Relaxed point defects in BiSb7Te12 (C2/m)

Each is one defect in a periodic cell, named by the atoms that it adds and removes. Nearby atoms may have rearranged, and its site needn't be the most stable one. Unless it was free, the lattice is the bulk crystal's, which may come from another functional.

One Te vacancy (Bi4Sb28Te47, charge +2), loosely relaxed in r2SCAN+rVV10:
79
Lattice="-2.4927 8.5958 -10.3445 -2.4927 -8.5958 -10.3445 -14.898 0 0.0072" pbc="T T T"
Te -12.423 0.002 -20.655
Te -4.993 0.003 -20.674
Sb -14.943 -0.001 -18.719
Bi -7.483 -0.058 -18.647
Te -13.715 -2.141 -16.983
Te -17.418 0.002 -17.012
Te -13.698 2.119 -16.969
Te -6.213 2.208 -16.996
Te -6.18 -2.21 -16.92
Te -10.058 -0.002 -16.943
Te -8.702 -2.204 -14.092
Te -4.878 0.014 -14.08
Te -8.731 2.247 -14.064
Te -12.395 -4.296 -14.008
Te -4.967 -4.314 -14.022
Te -16.13 -2.137 -14.027
Te -12.402 0.016 -13.994
Te -16.122 2.155 -14.026
Te -12.419 4.313 -13.984
Te -4.987 4.347 -14.039
Sb -3.713 -6.446 -12.353
Sb -14.954 -4.328 -12.366
Sb -11.122 -2.158 -12.392
Sb -3.706 -2.147 -12.352
Bi -7.427 -0.006 -12.363
Sb -3.681 2.147 -12.364
Sb -7.508 4.332 -12.417
Sb -11.17 -6.447 -12.299
Sb -7.459 -4.281 -12.35
Sb -14.92 0.027 -12.298
Sb -11.202 2.163 -12.283
Sb -14.949 4.311 -12.325
Sb -11.235 6.443 -12.288
Sb -3.757 6.432 -12.312
Te -17.382 -4.323 -10.403
Te -6.233 -2.154 -10.395
Te -17.374 0.013 -10.39
Te -13.647 -6.43 -10.334
Te -9.955 -4.298 -10.336
Te -13.715 -2.163 -10.264
Te -9.951 0.003 -10.338
Te -13.67 2.159 -10.335
Te -9.929 4.296 -10.31
Te -2.497 4.291 -10.331
Te -13.656 6.428 -10.326
Te -6.231 6.43 -10.31
Te -6.184 -6.368 -10.244
Te -6.175 2.107 -10.245
Sb -15.985 -2.162 -8.473
Sb -16.133 -6.444 -8.375
Sb -5.04 -4.436 -8.429
Sb -8.678 -2.159 -8.384
Sb -5.069 0.127 -8.449
Sb -16.162 2.149 -8.365
Sb -8.767 -6.474 -8.318
Sb -12.355 -4.319 -8.284
Bi -12.385 0.034 -8.288
Sb -8.751 2.194 -8.325
Sb -12.41 4.3 -8.306
Sb -4.952 4.348 -8.293
Sb -16.148 6.436 -8.343
Sb -8.733 6.449 -8.322
Te -14.895 -4.29 -6.692
Te -7.455 -4.305 -6.698
Te -14.988 -0.038 -6.654
Te -7.453 0.012 -6.697
Te -3.773 2.148 -6.683
Te -14.93 4.294 -6.662
Te -11.119 -2.213 -6.609
Te -11.155 2.224 -6.565
Te -7.479 4.288 -6.644
Te -13.702 -2.209 -3.698
Te -6.162 -2.132 -3.719
Te -2.509 -0.054 -3.696
Te -9.839 -0.018 -3.686
Te -6.181 2.118 -3.669
Te -13.688 2.195 -3.734
Sb -4.985 -0.052 -2.027
Bi -12.42 -0.004 -1.978

One Te vacancy (Bi4Sb28Te47, charge -2), loosely relaxed in r2SCAN+rVV10:
79
Lattice="-2.4927 8.5958 -10.3445 -2.4927 -8.5958 -10.3445 -14.898 0 0.0072" pbc="T T T"
Sb -14.946 0.003 -18.721
Bi -7.418 -0.002 -18.688
Te -17.443 0 -17.113
Te -6.194 -2.267 -16.981
Te -13.728 -2.138 -17.048
Te -10.037 -0.005 -16.986
Te -13.727 2.131 -17.043
Te -6.189 2.263 -16.992
Te -4.956 0.004 -14.231
Te -16.156 -2.097 -14.099
Te -16.153 2.097 -14.091
Te -8.761 2.219 -14.051
Te -12.425 -4.273 -13.995
Te -4.941 -4.278 -13.955
Te -8.773 -2.212 -14.044
Te -12.451 0.001 -13.966
Te -12.425 4.278 -13.996
Te -4.943 4.281 -13.952
Sb -14.982 -0.005 -12.445
Bi -7.484 0.001 -12.378
Sb -11.154 -6.448 -12.339
Sb -3.749 -6.33 -12.286
Sb -14.954 -4.275 -12.305
Sb -7.404 -4.246 -12.339
Sb -11.25 -2.179 -12.251
Sb -3.564 -1.682 -12.315
Sb -3.53 1.615 -12.292
Sb -11.244 2.175 -12.26
Sb -7.387 4.24 -12.349
Sb -14.955 4.266 -12.29
Sb -3.75 6.324 -12.292
Sb -11.154 6.441 -12.342
Te -13.676 -6.403 -10.381
Te -6.168 -2.121 -10.371
Te -6.155 2.123 -10.369
Te -13.676 6.399 -10.377
Te -6.206 -6.4 -10.309
Te -9.941 -4.305 -10.345
Te -17.39 -4.136 -10.342
Te -13.728 -2.126 -10.32
Te -9.941 0 -10.344
Te -13.717 2.119 -10.319
Te -2.492 4.133 -10.347
Te -9.942 4.303 -10.344
Te -6.207 6.401 -10.307
Sb -16.134 -6.327 -8.399
Sb -4.927 -4.266 -8.397
Sb -8.641 -2.178 -8.426
Sb -16.346 -1.626 -8.393
Sb -16.323 1.668 -8.378
Sb -8.632 2.177 -8.438
Sb -4.929 4.269 -8.385
Sb -16.137 6.324 -8.401
Sb -8.729 6.444 -8.351
Sb -8.729 -6.442 -8.346
Sb -12.498 -4.242 -8.343
Bi -12.398 -0.002 -8.313
Sb -12.481 4.242 -8.349
Sb -4.903 0.001 -8.243
Te -14.939 -4.283 -6.737
Te -7.457 -4.278 -6.692
Te -7.431 -0.003 -6.723
Te -14.941 4.279 -6.733
Te -7.456 4.27 -6.694
Te -11.123 -2.221 -6.638
Te -3.728 -2.1 -6.597
Te -3.726 2.096 -6.592
Te -11.112 2.209 -6.646
Te -14.926 -0.005 -6.459
Te -13.693 -2.265 -3.698
Te -9.848 0.003 -3.709
Te -13.693 2.259 -3.707
Te -6.156 -2.13 -3.647
Te -2.439 0 -3.582
Te -6.156 2.135 -3.642
Bi -12.465 -0.002 -2
Sb -4.933 -0.004 -1.967
Te -7.447 -0.001 -0.001
Te 0 0 -0.003

One Te vacancy (Bi4Sb28Te47, charge -1, atomic moments summing to 0.5 μB), relaxed in r2SCAN+rVV10:
79
Lattice="-2.4927 8.5958 -10.3445 -2.4927 -8.5958 -10.3445 -14.898 0 0.0072" pbc="T T T"
Te -4.982 -0.002 -20.663
Sb -14.956 0.001 -18.697
Bi -7.46 -0.004 -18.675
Te -17.434 -0.004 -17.073
Te -13.753 -2.16 -17.031
Te -6.195 -2.244 -16.981
Te -10.059 -0.004 -16.959
Te -13.76 2.15 -17.028
Te -6.194 2.236 -16.987
Te -4.967 0.002 -14.212
Te -16.169 -2.126 -14.096
Te -16.166 2.132 -14.092
Te -8.757 2.217 -14.052
Te -12.43 -4.281 -13.994
Te -4.941 -4.287 -13.953
Te -8.761 -2.21 -14.048
Te -12.44 0.004 -13.983
Te -12.427 4.287 -13.993
Te -4.941 4.288 -13.944
Sb -14.937 -0.003 -12.491
Sb -7.402 -4.261 -12.351
Sb -7.39 4.252 -12.357
Sb -11.151 6.456 -12.351
Sb -11.153 -6.461 -12.348
Sb -3.773 -6.353 -12.317
Sb -14.947 -4.298 -12.295
Sb -11.22 -2.192 -12.275
Sb -3.561 -1.655 -12.303
Bi -7.49 0.001 -12.344
Sb -3.545 1.622 -12.294
Sb -11.22 2.189 -12.279
Sb -14.951 4.295 -12.289
Sb -3.771 6.35 -12.317
Te -13.673 -6.408 -10.374
Te -6.16 -2.136 -10.365
Te -6.153 2.134 -10.365
Te -13.671 6.406 -10.373
Te -6.23 -6.412 -10.313
Te -9.947 -4.308 -10.331
Te -2.503 -4.174 -10.339
Te -13.719 -2.119 -10.335
Te -9.946 -0.002 -10.343
Te -13.713 2.115 -10.335
Te -2.502 4.174 -10.34
Te -9.945 4.306 -10.331
Te -6.229 6.408 -10.31
Sb -16.16 -6.37 -8.435
Sb -4.943 -4.284 -8.365
Sb -12.437 -4.225 -8.393
Sb -8.625 -2.176 -8.44
Sb -8.623 2.174 -8.447
Sb -12.426 4.227 -8.399
Sb -4.946 4.283 -8.356
Sb -16.159 6.368 -8.436
Sb -8.739 -6.448 -8.338
Sb -16.24 -1.923 -8.319
Bi -12.403 -0.002 -8.301
Sb -4.87 -0.004 -8.279
Sb -16.23 1.939 -8.315
Sb -8.737 6.452 -8.342
Te -14.982 -4.186 -6.766
Te -14.982 4.181 -6.755
Te -7.47 -4.29 -6.685
Te -7.366 -0.003 -6.738
Te -11.097 2.21 -6.653
Te -7.473 4.281 -6.688
Te -11.107 -2.22 -6.647
Te -3.747 -2.144 -6.582
Te -3.746 2.13 -6.583
Te -14.942 -0.003 -6.49
Te -13.696 -2.245 -3.693
Te -6.164 -2.136 -3.653
Te -9.842 0.004 -3.719
Te -13.691 2.247 -3.696
Te -2.459 0.002 -3.599
Te -6.167 2.14 -3.649
Bi -12.445 -0.001 -2.006
Sb -4.958 -0.006 -1.951
Te -7.462 0 0.001

One Bi vacancy (Bi3Sb28Te48, charge -3), relaxed in r2SCAN+rVV10:
79
Lattice="-2.4927 8.5958 -10.3445 -2.4927 -8.5958 -10.3445 -14.898 0 0.0072" pbc="T T T"
Te -12.432 -0.002 -20.675
Te -5.004 0 -20.682
Sb -14.98 -0.002 -18.717
Bi -7.478 0.001 -18.662
Te -13.699 -2.157 -17.006
Te -6.199 -2.219 -16.96
Te -17.396 -0.003 -17.002
Te -13.7 2.148 -17.007
Te -6.187 2.214 -16.965
Te -10.044 0 -16.942
Te -12.411 -4.289 -13.999
Te -4.986 -4.27 -14.037
Te -16.111 -2.126 -13.999
Te -8.669 -2.102 -13.991
Te -12.38 0.005 -14.019
Te -4.974 0.007 -14.009
Te -16.111 2.135 -13.999
Te -8.668 2.105 -13.984
Te -12.413 4.294 -13.998
Te -4.989 4.282 -14.031
Sb -7.524 -4.197 -12.407
Sb -11.057 -2.138 -12.385
Sb -3.802 -2.056 -12.401
Sb -11.055 2.131 -12.38
Sb -3.797 2.057 -12.402
Sb -7.525 4.198 -12.402
Sb -11.174 -6.444 -12.305
Sb -3.778 -6.404 -12.292
Sb -14.926 -4.286 -12.345
Sb -14.864 -0.001 -12.276
Sb -14.927 4.283 -12.342
Sb -11.179 6.441 -12.306
Sb -3.777 6.402 -12.288
Te -9.841 -0.001 -10.373
Te -13.657 -6.435 -10.333
Te -6.232 -6.431 -10.328
Te -9.934 -4.3 -10.339
Te -2.494 -4.297 -10.331
Te -13.672 -2.168 -10.331
Te -6.22 -2.121 -10.341
Te -17.383 0.001 -10.344
Te -6.226 2.115 -10.339
Te -13.673 2.17 -10.329
Te -9.938 4.301 -10.336
Te -2.496 4.299 -10.328
Te -13.661 6.436 -10.33
Te -6.233 6.432 -10.322
Sb -4.994 -4.194 -8.453
Bi -12.286 0.001 -8.458
Sb -8.654 -2.154 -8.393
Sb -16.127 -2.123 -8.359
Sb -4.982 -0.003 -8.419
Sb -16.131 2.126 -8.357
Sb -8.65 2.154 -8.401
Sb -5 4.19 -8.445
Sb -16.202 -6.414 -8.334
Sb -8.7 -6.433 -8.339
Sb -12.398 -4.281 -8.329
Sb -12.401 4.28 -8.329
Sb -16.203 6.418 -8.325
Sb -8.7 6.435 -8.337
Te -14.915 -4.297 -6.661
Te -7.462 -4.279 -6.672
Te -3.758 -2.135 -6.688
Te -7.459 -0.005 -6.683
Te -3.761 2.125 -6.684
Te -14.92 4.291 -6.656
Te -7.462 4.269 -6.672
Te -11.135 -2.207 -6.633
Te -14.965 -0.003 -6.644
Te -11.134 2.202 -6.635
Te -13.708 -2.214 -3.694
Te -6.193 -2.14 -3.657
Te -9.849 0.004 -3.697
Te -6.191 2.142 -3.657
Te -13.705 2.22 -3.697
Te -2.484 0.005 -3.64
Bi -12.419 0 -1.977
Sb -4.963 -0.002 -1.927

One Sb vacancy (Bi4Sb27Te48, charge -3), relaxed in r2SCAN+rVV10:
79
Lattice="-2.4927 8.5958 -10.3445 -2.4927 -8.5958 -10.3445 -14.898 0 0.0072" pbc="T T T"
Sb -14.921 -0.004 -18.761
Bi -7.448 0.037 -18.713
Te -6.187 -2.216 -16.998
Te -13.675 -2.147 -17.034
Te -17.398 -0.019 -17.035
Te -10.03 0 -16.997
Te -13.677 2.122 -17.024
Te -6.171 2.233 -16.951
Te -8.742 -2.212 -14.07
Te -8.737 2.203 -14.077
Te -12.42 -4.276 -13.995
Te -4.948 -4.288 -14.004
Te -16.123 -2.134 -14.002
Te -12.429 -0.007 -13.987
Te -4.878 -0.009 -14.039
Te -16.125 2.109 -14.003
Te -12.415 4.283 -14.015
Te -4.975 4.31 -14.038
Sb -7.51 -4.266 -12.364
Bi -7.482 -0.029 -12.352
Sb -14.951 4.289 -12.367
Sb -7.418 4.274 -12.387
Sb -11.167 -6.434 -12.335
Sb -14.961 -4.305 -12.321
Sb -3.721 -2.148 -12.297
Sb -14.909 -0.01 -12.26
Sb -11.198 2.151 -12.315
Sb -11.125 6.449 -12.346
Sb -3.753 6.432 -12.35
Sb -3.707 -6.341 -12.236
Sb -11.321 -2.161 -12.202
Sb -3.683 2.053 -12.228
Te -6.221 -6.436 -10.375
Te -9.941 -4.307 -10.359
Te -6.207 2.166 -10.372
Te -17.39 4.298 -10.363
Te -9.94 4.307 -10.352
Te -13.663 6.437 -10.353
Te -6.209 6.438 -10.362
Te -13.656 -6.439 -10.342
Te -17.366 -4.259 -10.344
Te -13.718 -2.171 -10.344
Te -6.217 -2.168 -10.333
Te -17.377 -0.028 -10.335
Te -9.957 0.002 -10.34
Te -13.681 2.168 -10.344
Sb -8.711 -6.43 -8.372
Sb -8.723 -2.161 -8.374
Sb -8.687 2.141 -8.385
Sb -12.395 4.293 -8.36
Sb -4.928 4.275 -8.37
Sb -16.13 6.441 -8.401
Sb -8.693 6.446 -8.39
Sb -16.082 -6.357 -8.306
Sb -12.517 -4.294 -8.251
Sb -4.887 -4.212 -8.26
Sb -4.924 -0.095 -8.323
Bi -12.572 -0.014 -8.268
Sb -16.114 2.068 -8.261
Te -14.934 -4.274 -6.718
Te -7.492 -4.293 -6.686
Te -3.731 -2.139 -6.694
Te -7.488 -0.007 -6.696
Te -14.911 4.331 -6.68
Te -7.456 4.277 -6.697
Te -11.199 -2.212 -6.598
Te -15.045 -0.025 -6.639
Te -3.745 2.116 -6.648
Te -11.142 2.21 -6.644
Te -13.701 -2.207 -3.751
Te -6.212 -2.137 -3.689
Te -9.839 0.018 -3.725
Te -2.479 0.007 -3.691
Te -13.689 2.244 -3.717
Te -6.189 2.157 -3.687
Bi -12.419 0.01 -2.021
Sb -4.889 0.018 -1.992
Te -14.895 -0.002 -0.021
Te -7.443 -0.006 -0.008

One interstitial Te atom (Bi4Sb28Te49, charge -2), loosely relaxed in r2SCAN+rVV10:
81
Lattice="-2.4927 8.5958 -10.3445 -2.4927 -8.5958 -10.3445 -14.898 0 0.0072" pbc="T T T"
Sb -14.962 0.03 -18.739
Bi -7.495 0.085 -18.727
Te -17.475 0 -17.062
Te -13.627 2.169 -17.114
Te -6.298 -2.186 -16.995
Te -13.741 -2.138 -17.02
Te -10.05 0.019 -17.02
Te -6.12 2.286 -16.983
Te -4.987 -4.291 -14.163
Te -4.888 0.016 -14.175
Te -12.348 -4.289 -14.114
Te -8.742 -2.199 -14.098
Te -16.097 -2.126 -14.144
Te -12.374 -0.002 -14.083
Te -16.017 2.11 -14.068
Te -8.732 2.23 -14.078
Te -5.178 4.386 -14.075
Te -12.452 4.319 -14.006
Sb -3.736 -6.444 -12.548
Sb -3.697 -2.157 -12.487
Sb -11.198 -6.426 -12.421
Sb -14.924 -4.302 -12.444
Sb -7.466 -4.27 -12.418
Sb -14.881 -0.009 -12.358
Bi -7.405 -0.028 -12.392
Sb -11.211 2.134 -12.384
Sb -3.647 2.126 -12.448
Sb -11.27 -2.164 -12.302
Sb -14.937 4.285 -12.346
Sb -7.554 4.255 -12.272
Sb -3.879 6.434 -12.34
Sb -11.315 6.443 -12.169
Te -17.428 -4.549 -10.805
Te -17.421 0.186 -10.685
Te -13.647 -6.415 -10.396
Te -6.157 -6.383 -10.437
Te -9.904 -4.301 -10.42
Te -13.713 -2.182 -10.399
Te -6.143 -2.171 -10.424
Te -9.92 -0.003 -10.42
Te -6.139 2.107 -10.363
Te -13.683 2.15 -10.382
Te -2.544 4.293 -10.383
Te -10.009 -8.584 -10.33
Te -10.031 4.3 -10.329
Te -13.812 6.438 -10.26
Te -6.261 6.446 -10.301
Te -2.139 -2.324 -8.667
Sb -8.618 -2.206 -8.459
Sb -8.663 2.146 -8.458
Sb -16.082 -6.412 -8.38
Sb -8.66 -6.42 -8.417
Sb -12.374 -4.254 -8.425
Bi -12.43 -0.061 -8.447
Sb -16.167 2.161 -8.391
Sb -4.988 4.278 -8.362
Sb -16.265 6.454 -8.437
Sb -8.763 6.452 -8.38
Sb -4.601 -4.038 -8.255
Sb -4.837 -0.165 -8.305
Sb -12.45 4.275 -8.328
Te -7.455 -4.334 -6.779
Te -7.458 0.032 -6.802
Te -11.11 -2.212 -6.697
Te -3.742 2.094 -6.682
Te -11.11 2.157 -6.721
Te -15.005 4.321 -6.711
Te -7.489 4.266 -6.722
Te -14.646 -4.574 -6.555
Te -14.8 0.267 -6.55
Te -4.639 -2.118 -6.099
Sb -1.59 -2.155 -5.977
Te -2.696 -0.132 -3.757
Te -13.586 2.233 -3.823
Te -13.734 -2.205 -3.701
Te -9.858 -0.013 -3.726
Te -6.183 2.122 -3.695
Te -6.462 -2.148 -3.404
Bi -12.429 0.022 -2.018
Sb -5.023 0.063 -1.849
Te -0.045 0.028 -0.06

One interstitial Te atom (Bi4Sb28Te49, charge -1, atomic moments summing to 0.6 μB), relaxed in r2SCAN+rVV10:
81
Lattice="-2.4927 8.5958 -10.3445 -2.4927 -8.5958 -10.3445 -14.898 0 0.0072" pbc="T T T"
Sb -14.939 0.029 -18.758
Bi -7.494 0.096 -18.73
Te -17.457 -0.004 -17.076
Te -13.594 2.141 -17.1
Te -13.737 -2.131 -17.027
Te -6.27 -2.147 -16.993
Te -10.051 0.02 -17.009
Te -6.136 2.291 -16.963
Te -4.995 -4.304 -14.182
Te -12.342 -4.265 -14.111
Te -8.747 -2.172 -14.101
Te -16.1 -2.13 -14.108
Te -4.881 0.003 -14.13
Te -8.764 2.221 -14.098
Te -12.433 -0.001 -14.031
Te -16.058 2.06 -13.975
Te -12.468 4.303 -14.018
Te -5.102 4.355 -14.029
Sb -3.765 -6.523 -12.627
Sb -14.93 -4.332 -12.454
Sb -3.711 -2.218 -12.478
Sb -11.197 -6.416 -12.426
Sb -7.487 -4.256 -12.431
Bi -7.431 -0.017 -12.398
Sb -11.225 2.148 -12.361
Sb -7.601 4.32 -12.379
Sb -11.265 -2.162 -12.289
Sb -14.883 -0.052 -12.285
Sb -3.667 2.055 -12.328
Sb -14.938 4.268 -12.329
Sb -11.278 6.445 -12.26
Sb -3.839 6.406 -12.298
Te -17.437 -4.63 -10.849
Te -6.163 -6.394 -10.476
Te -2.573 0.073 -10.498
Te -9.995 -8.575 -10.363
Te -13.643 -6.417 -10.388
Te -9.901 -4.299 -10.412
Te -13.681 -2.219 -10.381
Te -6.161 -2.155 -10.408
Te -9.938 0.01 -10.394
Te -13.694 2.142 -10.36
Te -6.228 2.212 -10.379
Te -10.02 4.335 -10.362
Te -2.54 4.292 -10.369
Te -13.761 6.442 -10.294
Te -6.275 6.476 -10.328
Te -16.859 -2.655 -8.7
Sb -5.092 0.112 -8.463
Sb -8.636 -6.419 -8.418
Sb -12.34 -4.291 -8.39
Sb -8.64 -2.207 -8.447
Bi -12.443 -0.068 -8.433
Sb -16.207 2.169 -8.406
Sb -8.74 2.194 -8.438
Sb -16.226 6.463 -8.439
Sb -8.76 6.474 -8.385
Sb -16.085 -6.419 -8.349
Sb -12.454 4.292 -8.333
Sb -5.005 4.355 -8.344
Sb -4.624 -4 -8.22
Te -7.441 -4.323 -6.762
Te -7.534 0.068 -6.773
Te -11.118 -2.221 -6.678
Te -11.155 2.175 -6.699
Te -3.799 2.163 -6.711
Te -14.989 4.33 -6.713
Te -7.508 4.303 -6.711
Te -14.854 0.259 -6.567
Te -14.552 -4.703 -6.468
Te -4.438 -1.896 -6.273
Sb -16.322 -2.251 -5.982
Te -2.657 -0.17 -3.759
Te -13.589 2.209 -3.847
Te -13.713 -2.212 -3.681
Te -9.86 0.009 -3.741
Te -6.185 2.146 -3.702
Te -6.424 -2.129 -3.566
Bi -12.415 0.023 -2.005
Sb -5.018 0.08 -1.864
Te -0.032 0.041 -0.051

One interstitial Bi atom (Bi5Sb28Te48, charge +5), relaxed in r2SCAN+rVV10:
81
Lattice="-2.4927 8.5958 -10.3445 -2.4927 -8.5958 -10.3445 -14.898 0 0.0072" pbc="T T T"
Bi -7.528 0.015 -18.784
Sb -14.916 0 -18.75
Te -13.65 -2.098 -16.99
Te -6.191 -2.055 -16.986
Te -17.362 0.002 -17.002
Te -10.025 0.001 -16.982
Te -13.652 2.088 -16.992
Te -6.175 2.076 -16.995
Te -8.759 -2.19 -14.117
Te -8.746 2.198 -14.113
Te -12.408 -4.295 -14.033
Te -4.924 -4.22 -14.022
Te -16.082 -2.114 -13.98
Te -12.421 0.001 -14.003
Te -4.827 0.001 -14.019
Te -16.089 2.11 -13.97
Te -4.92 4.218 -14.018
Te -12.415 4.306 -14.028
Sb -7.545 -4.344 -12.495
Sb -7.533 4.35 -12.476
Sb -11.201 -6.472 -12.361
Sb -3.726 -6.406 -12.354
Sb -14.909 -4.333 -12.376
Bi -7.488 -0.007 -12.433
Sb -11.172 2.171 -12.371
Sb -14.914 4.324 -12.37
Sb -3.74 6.432 -12.404
Sb -11.188 -2.174 -12.342
Sb -3.623 -2.098 -12.291
Sb -3.63 2.09 -12.277
Sb -11.204 6.467 -12.342
Sb -14.838 -0.01 -12.248
Te -13.633 -6.459 -10.365
Te -6.23 -6.396 -10.398
Te -9.931 -4.32 -10.365
Te -9.928 4.319 -10.36
Te -6.229 6.416 -10.398
Te -13.635 6.456 -10.362
Te -17.356 -4.31 -10.305
Te -13.651 -2.205 -10.298
Te -6.252 -2.226 -10.346
Te -17.338 -0.029 -10.323
Te -9.939 0.001 -10.348
Te -13.651 2.197 -10.294
Te -6.252 2.221 -10.333
Te -17.358 4.301 -10.285
Sb -5.648 -0.007 -8.729
Sb -16.117 -6.515 -8.393
Sb -8.835 -2.253 -8.367
Bi -12.421 -0.01 -8.359
Sb -8.844 2.25 -8.364
Sb -15.944 2.494 -8.397
Sb -16.121 6.531 -8.366
Sb -8.718 6.488 -8.362
Sb -8.709 -6.469 -8.346
Sb -12.34 -4.393 -8.338
Sb -4.975 -4.423 -8.286
Sb -15.938 -2.474 -8.277
Sb -12.338 4.393 -8.331
Sb -5.004 4.44 -8.264
Bi -3.054 0.058 -7.207
Te -7.489 -4.332 -6.657
Te -7.621 -0.007 -6.707
Te -7.511 4.343 -6.66
Te -14.781 -4.512 -6.608
Te -11.179 -2.27 -6.615
Te -11.188 2.252 -6.611
Te -14.806 4.471 -6.641
Te -14.882 -0.078 -6.528
Te -3.558 -2.723 -6.317
Te -3.604 2.78 -6.261
Te -13.675 -2.23 -3.751
Te -9.823 -0.001 -3.751
Te -13.682 2.223 -3.75
Te -6.185 -2.106 -3.727
Te -2.479 0.006 -3.671
Te -6.196 2.11 -3.742
Bi -12.422 0 -2.037
Sb -4.996 0.002 -1.945
Te -14.892 0 -0.039
Te -7.441 0.008 -0.028

One interstitial Bi atom (Bi5Sb28Te48, charge +3), relaxed in r2SCAN+rVV10:
81
Lattice="-2.4927 8.5958 -10.3445 -2.4927 -8.5958 -10.3445 -14.898 0 0.0072" pbc="T T T"
Te -12.545 0.001 -20.579
Te -5.038 -0.003 -20.611
Sb -15.03 0.001 -18.614
Bi -7.52 -0.002 -18.611
Te -13.732 -2.149 -16.955
Te -17.488 -0.003 -16.954
Te -13.73 2.141 -16.956
Te -6.243 -2.248 -16.914
Te -10.076 -0.004 -16.909
Te -6.238 2.237 -16.923
Te -8.687 -2.238 -14.111
Te -16.095 -2.145 -14.069
Te -12.336 0.002 -14.072
Te -4.851 0.004 -14.124
Te -16.092 2.15 -14.07
Te -8.683 2.247 -14.118
Te -12.424 -4.329 -13.997
Te -4.947 -4.338 -14.024
Te -12.42 4.338 -13.996
Te -4.938 4.338 -14.025
Sb -14.938 -4.291 -12.355
Sb -11.119 -2.178 -12.383
Sb -3.676 -2.142 -12.419
Sb -14.796 -0.003 -12.412
Bi -7.405 0.002 -12.421
Sb -3.669 2.138 -12.409
Sb -11.117 2.177 -12.391
Sb -14.936 4.286 -12.353
Sb -7.411 4.254 -12.362
Sb -7.42 -4.258 -12.349
Sb -11.399 -6.475 -12.199
Sb -3.706 -6.343 -12.206
Sb -3.703 6.338 -12.21
Sb -11.404 6.475 -12.185
Te -13.591 -2.165 -10.389
Te -6.189 -2.179 -10.424
Te -17.28 -0.002 -10.446
Te -9.889 0.001 -10.421
Te -13.588 2.165 -10.392
Te -6.185 2.18 -10.421
Te -13.741 -6.434 -10.293
Te -6.245 -6.417 -10.264
Te -17.377 -4.261 -10.332
Te -9.954 -4.335 -10.349
Te -17.373 4.257 -10.33
Te -9.96 4.339 -10.349
Te -13.744 6.43 -10.288
Te -6.249 6.415 -10.265
Sb -4.89 0 -8.763
Sb -8.726 -2.255 -8.482
Sb -15.933 -2.122 -8.483
Sb -15.929 2.119 -8.496
Sb -8.731 2.259 -8.477
Bi -12.323 -0.001 -8.368
Sb -8.758 -6.454 -8.269
Sb -16.212 -6.42 -8.299
Sb -12.392 -4.307 -8.325
Sb -5.012 -4.339 -8.338
Sb -12.396 4.309 -8.326
Sb -5.022 4.34 -8.324
Sb -16.213 6.418 -8.288
Sb -8.765 6.457 -8.278
Te -3.622 -2.156 -6.866
Te -7.476 -0.002 -6.908
Te -3.619 2.154 -6.872
Te -14.907 -4.269 -6.685
Te -7.486 -4.26 -6.663
Te -14.917 -0.004 -6.668
Te -14.912 4.253 -6.683
Te -7.495 4.258 -6.662
Te -11.113 -2.222 -6.648
Te -11.115 2.216 -6.648
Bi -4.971 0 -5.171
Te -13.725 -2.219 -3.688
Te -9.922 0.001 -3.669
Te -13.725 2.222 -3.688
Te -6.323 -2.154 -3.469
Te -6.319 2.157 -3.477
Te -2.465 0.002 -3.434
Bi -12.516 -0.001 -1.969
Sb -5.05 0.001 -1.58

One interstitial Bi atom (Bi5Sb28Te48, charge +4, atomic moments summing to 0.7 μB), loosely relaxed in r2SCAN+rVV10:
81
Lattice="-2.4927 8.5958 -10.3445 -2.4927 -8.5958 -10.3445 -14.898 0 0.0072" pbc="T T T"
Bi -7.527 0.012 -18.777
Sb -14.91 0 -18.747
Te -13.651 -2.102 -16.996
Te -6.192 -2.065 -16.992
Te -17.357 0.004 -17.007
Te -10.034 0 -16.98
Te -13.648 2.096 -16.998
Te -6.18 2.079 -16.998
Te -8.753 -2.197 -14.117
Te -8.743 2.203 -14.114
Te -12.411 -4.3 -14.026
Te -4.905 -4.189 -13.987
Te -16.086 -2.117 -13.983
Te -12.433 0.001 -13.99
Te -4.83 0.003 -14.025
Te -16.091 2.114 -13.97
Te -4.902 4.195 -13.982
Te -12.415 4.304 -14.022
Sb -7.538 -4.346 -12.489
Sb -7.528 4.351 -12.47
Sb -11.197 -6.474 -12.358
Sb -3.732 -6.389 -12.356
Sb -14.914 -4.329 -12.366
Bi -7.482 -0.005 -12.436
Sb -11.172 2.168 -12.369
Sb -14.917 4.32 -12.358
Sb -3.748 6.425 -12.404
Sb -11.186 -2.174 -12.343
Sb -3.624 -2.089 -12.272
Sb -3.63 2.082 -12.259
Sb -11.2 6.468 -12.342
Sb -14.864 -0.011 -12.241
Te -13.632 -6.459 -10.366
Te -6.23 -6.405 -10.403
Te -9.929 -4.32 -10.369
Te -6.252 -2.221 -10.354
Te -9.942 -0.001 -10.351
Te -9.928 4.318 -10.365
Te -6.231 6.42 -10.406
Te -13.634 6.457 -10.362
Te -17.36 -4.315 -10.308
Te -13.653 -2.204 -10.299
Te -17.33 -0.025 -10.29
Te -13.655 2.194 -10.294
Te -6.256 2.215 -10.345
Te -17.363 4.313 -10.289
Sb -5.623 -0.008 -8.73
Sb -16.114 -6.515 -8.398
Sb -8.706 -6.468 -8.354
Sb -8.832 -2.253 -8.379
Bi -12.418 -0.01 -8.365
Sb -8.841 2.25 -8.374
Sb -15.961 2.488 -8.404
Sb -16.114 6.531 -8.373
Sb -8.716 6.483 -8.366
Sb -12.339 -4.385 -8.344
Sb -4.973 -4.422 -8.297
Sb -15.953 -2.462 -8.293
Sb -12.341 4.385 -8.336
Sb -5.001 4.434 -8.273
Bi -3.047 0.058 -7.158
Te -7.494 -4.328 -6.667
Te -7.619 -0.008 -6.72
Te -7.515 4.336 -6.668
Te -14.782 -4.494 -6.619
Te -11.174 -2.264 -6.621
Te -11.184 2.246 -6.616
Te -14.803 4.458 -6.644
Te -14.87 -0.078 -6.525
Te -3.585 -2.729 -6.33
Te -3.629 2.788 -6.271
Te -9.821 -0.002 -3.752
Te -13.673 -2.234 -3.743
Te -6.185 -2.105 -3.731
Te -2.48 0.011 -3.684
Te -6.194 2.108 -3.743
Te -13.68 2.227 -3.746
Bi -12.425 0 -2.031
Sb -4.99 0.001 -1.946
Te -14.89 0 -0.034
Te -7.439 0.005 -0.03
